Relaxed structures: amorphous As5S50Te40Se5

A learned potential made each cell by melting and quenching, and DFT then relaxed it at 0 K.

A cell of the glass, with its volume free (As6S50Se5Te40), relaxed in r2SCAN+rVV10:
101
Lattice="14.4649 0 0 0 14.4649 0 0 0 14.4649" pbc="T T T"
Te 13.245 1.793 0.127
Te 10.35 1.222 0.261
S 9.383 11.819 0.251
S 3.518 13.062 0.256
S 7.064 3.229 0.491
Te 5.697 1.237 0.714
As 9.574 6.659 0.744
S 14.048 9.015 0.895
S 0.326 14.116 1.03
S 10.253 8.71 1.435
S 6.5 10.138 1.452
Te 3.996 10.077 1.671
As 7.658 14.286 1.798
S 7.768 6.377 2.153
Se 4.291 7.564 2.313
Te 0.69 10.753 2.272
S 9.585 11.871 2.272
Te 11.745 4.062 2.434
Te 14.034 5.52 2.627
S 1.258 3.746 2.75
Te 7.846 4.127 2.996
Te 11.694 12.778 3.032
S 6.057 13.053 3.026
S 2.245 7.248 3.138
S 11.508 0.729 3.179
Te 11.804 8.295 3.227
S 7.242 9.901 3.261
S 2.875 0.15 3.533
Te 4.887 4.318 3.479
S 6.976 11.84 4.294
Te 2.877 12.327 4.293
Te 1.53 9.167 4.472
S 11.178 3.713 4.765
Te 2.317 4.468 4.841
S 10.12 7.857 4.852
Te 4.454 1.097 5.203
S 8.659 1.268 5.223
As 10.93 1.469 5.277
S 8.143 4.91 5.462
S 13.568 13.085 5.553
S 0.122 0.297 5.844
Te 5.602 7.98 5.817
Te 10.013 10.062 6.092
S 2.692 2.424 6.17
Te 5.892 5.021 6.175
S 3.4 7.365 6.616
Te 0.421 11.223 6.981
S 8.091 9.032 7.119
Te 2.688 12.911 7.086
S 0.422 7.515 7.217
Te 12.74 8.849 7.175
S 13.755 1.355 7.446
Se 6.934 12.615 7.45
Se 5.914 2.497 7.474
Te 8.3 1.367 7.733
Se 10.702 14.115 7.82
Te 12.177 5.226 7.971
Te 9.138 7.091 8.277
Te 9.259 12.15 8.433
S 9.361 3.268 8.565
Te 3.962 8.135 8.937
Te 0.259 5.787 8.987
Te 6.648 6.19 9.122
Te 13.738 14.115 9.216
Te 1.428 9.389 9.314
S 1.632 14.051 9.509
Te 2.716 2.008 9.736
Te 5.624 13.085 9.737
Te 11.971 3.138 9.816
S 3.93 4.371 10.052
S 6.637 10.741 10.094
S 11.992 10.91 10.225
Te 12.333 8.532 10.449
S 2.478 11.169 10.634
S 6.968 0.092 10.796
S 14.177 3.66 10.951
S 9.967 5.794 11.183
Te 6.503 3.871 11.376
Se 13.565 11.837 11.488
S 3.218 5.332 11.691
S 10.383 13.318 11.719
S 3.6 1.267 11.862
As 9.506 7.984 11.892
S 6.564 10.069 11.98
Te 9.843 1.281 12.059
Te 4.769 8.402 12.08
S 13.331 0.674 12.412
S 1.056 8.254 12.472
S 13.761 4.912 12.575
Te 8.942 4.287 12.778
S 11.516 8.449 12.79
Te 2.746 10.243 12.892
As 12.185 13.211 13.047
S 4.434 12.23 13.1
S 2.278 1.607 13.389
S 12.251 3.992 13.538
Te 4.86 4.553 13.515
S 8.196 7.661 13.713
As 1.565 13.889 13.687
S 7.805 13.182 14.323
S 1.007 7.816 14.463

A cell of the glass, with its volume free (As6S50Se5Te40), relaxed in r2SCAN+rVV10:
101
Lattice="14.5827 0 0 0 14.5827 0 0 0 14.5827" pbc="T T T"
S 10.057 1.98 0.008
S 2.438 3.362 0.273
Te 6.766 12.8 0.345
S 5.695 3.514 0.437
Se 9.281 3.93 0.709
S 0.813 0.746 0.765
S 5.349 10.93 1.088
Se 14.363 11.036 1.058
Te 8.705 7.314 1.484
S 12.101 13.84 1.7
Se 0.63 5.962 1.951
Te 1.86 9.88 2.109
S 11.534 10.541 2.159
Te 13.567 1.048 2.312
S 5.758 4.405 2.276
S 4.139 5.702 2.335
Te 5.015 7.945 2.394
Te 9.344 11.276 2.776
As 13.06 12.111 2.834
S 5.858 0.562 2.9
S 11.502 3.823 3.052
S 10.417 6.94 3.245
S 13.887 7.137 3.223
Te 3.904 1.786 3.406
S 2.231 0.106 3.961
S 10.099 5.124 4.019
S 11.177 2.173 4.16
S 4.203 12.109 4.178
S 6.106 11.422 4.347
Te 0.815 8.69 4.355
S 7.793 8.582 4.732
S 4.449 8.23 4.931
S 9.11 10.132 4.942
Te 7.125 0.168 5.066
S 7.485 2.564 5.086
S 5.425 5.011 5.495
As 5.982 9.532 5.801
Te 10.697 13.463 5.926
S 5.732 3.148 6.033
Te 12.646 9.453 6.005
S 2.253 14.304 5.971
Te 2.098 5.49 6.11
Te 12.455 2.443 6.32
As 4.123 12.957 6.29
S 2.097 3.1 6.606
S 14.423 5.962 6.767
Te 13.211 13.673 6.896
Te 7.733 6.189 7.025
S 10.165 6.574 7.146
S 3.288 11 7.051
Te 10.048 2.667 7.68
Te 10.345 8.928 7.726
S 7.401 12.118 7.731
Te 13.89 11.064 7.754
Te 8.876 14.427 7.798
Te 7.382 4.109 8.829
Te 3.458 7.125 8.777
Te 5.128 0.727 8.908
S 1.325 8.233 8.928
Te 1.976 2.88 9.001
As 0.232 6.228 9.025
S 7.336 8.973 9.041
Te 2.725 14.004 9.446
Te 13.796 2.815 9.499
As 8 11.118 9.548
Te 3.517 11.36 9.456
S 12.608 6.424 9.581
S 10.154 11.248 9.818
Te 11.671 8.589 10.142
S 11.441 0.15 10.357
Te 5.222 4.481 10.855
S 4.197 8.326 10.915
Te 10.516 2.492 10.988
Te 6.565 8.019 11.113
S 0.29 10.895 11.15
Te 14.165 0.627 11.229
Te 6.015 1.808 11.273
Te 9.652 5.467 11.331
Se 7.892 13.974 11.589
S 1.778 5.35 11.773
Te 6.668 11.805 11.93
S 1.677 1.579 12.124
S 13.188 10.826 12.269
Te 10.712 13.53 12.39
Se 1.974 10.453 12.597
S 4.002 13.755 12.835
S 0.094 5.81 12.86
S 8.483 10.359 12.931
S 12.965 12.687 13.12
Te 11.471 6.396 13.218
S 11.542 2.401 13.272
Te 7.548 4.45 13.449
Te 3.534 5.005 13.423
As 0.578 2.505 13.864
Te 2.041 12.632 13.888
S 4.856 9.789 14.025
S 9.621 11.603 13.98
S 5.726 7.961 14.292
S 10.17 8.071 14.3
Te 0.807 7.531 14.479
S 4.997 14.403 14.491

A cell of the glass, with its volume free (As6S50Se5Te40), relaxed in r2SCAN+rVV10:
101
Lattice="14.5047 0 0 0 14.5047 0 0 0 14.5047" pbc="T T T"
Te 4.44 12.596 0.015
S 1.674 5.112 0.468
S 6.576 5.858 0.566
Te 8.672 13.482 0.694
Te 2.77 10.652 0.904
Te 14.147 1.258 1.282
Te 6.576 11.565 1.474
Te 3.461 3.08 1.749
As 13.893 8.887 1.753
S 5.288 1.474 1.901
Te 7.408 2.718 2.03
S 3.435 7.135 2.225
S 11.767 9.73 2.306
As 5.33 5.772 2.486
S 10.534 8.153 2.481
S 9.866 14.449 2.597
S 0.36 13.889 2.709
S 11.315 12.971 2.995
S 13.968 7.152 3.149
S 6.497 7.681 3.059
Te 10.819 3.795 3.337
S 0.478 10.226 3.295
As 4.512 8.711 3.461
Te 8.736 5.539 3.63
Te 3.586 13.89 4.061
Te 13.124 13.742 4.367
S 9.251 11.167 4.455
Te 6.066 12.962 4.585
As 0.329 8.534 4.774
S 7.896 9.738 4.84
S 7.214 2.102 4.906
Te 0.262 2.534 4.997
Te 9.912 7.792 5.013
As 5.136 2.905 5.142
Se 1.28 4.844 5.086
S 3.801 7.588 5.373
Te 10.628 2.142 5.53
Te 2.687 10.715 5.658
S 12.999 9.481 5.773
S 5.661 4.945 5.945
S 11.927 6.39 5.868
S 9.098 12.588 6.074
S 2.495 13.106 6.095
S 5.329 8.206 6.589
Te 8.009 4.566 6.723
S 10.832 13.231 6.839
Te 6.731 0.212 6.861
Te 12.851 2.974 6.941
Se 4.585 1.545 7.131
S 2.395 4.653 7.066
S 12.491 7.949 7.069
Se 8.542 6.836 7.543
S 2.223 9.742 7.757
S 6.181 11.344 7.98
Te 9.573 9.853 8.224
S 13.912 14.363 8.31
S 1.02 4.088 8.422
S 7.123 3.582 8.817
Te 4.343 8.485 8.824
S 5.869 13.194 8.768
Te 14.463 11.989 8.883
Te 11.214 11.89 9.081
Te 4.902 5.699 9.263
S 7.423 10.341 9.268
Te 0.085 6.515 9.413
Te 2.668 12.316 9.5
S 8.827 0.619 9.738
S 10.204 2.075 9.706
S 14.293 1.067 9.922
Te 2.144 1.665 9.864
S 12.478 5.877 9.916
S 0.152 9.234 10.202
Te 8.951 4.138 10.462
S 2.824 14.118 11.049
S 5.443 1.813 11.11
Te 11.425 9.541 11.213
S 1.369 5.892 11.504
Se 3.336 9.568 11.638
Te 7.786 7.179 11.846
Te 5.329 5.902 11.926
S 1.047 9.609 11.94
S 0.377 4.21 11.983
Te 7.926 0.875 12.109
S 9.708 10.911 12.223
Te 11.371 3.892 12.313
Te 13.618 13.331 12.297
Se 7.198 13.075 12.481
S 4.923 1.488 13.03
S 10.338 0.574 13.074
S 12.849 9.626 13.245
Te 3.186 3.245 13.501
Te 1.034 0.343 13.625
Te 7.006 9.23 13.821
Te 10.935 6.066 13.937
Te 3.594 8.382 13.918
S 9.337 9.893 13.967
S 10.481 2.333 14.061
As 14.224 4.433 14.24
S 13.326 6.506 14.211
Te 12.565 11.724 14.337
S 6.913 3.929 14.437
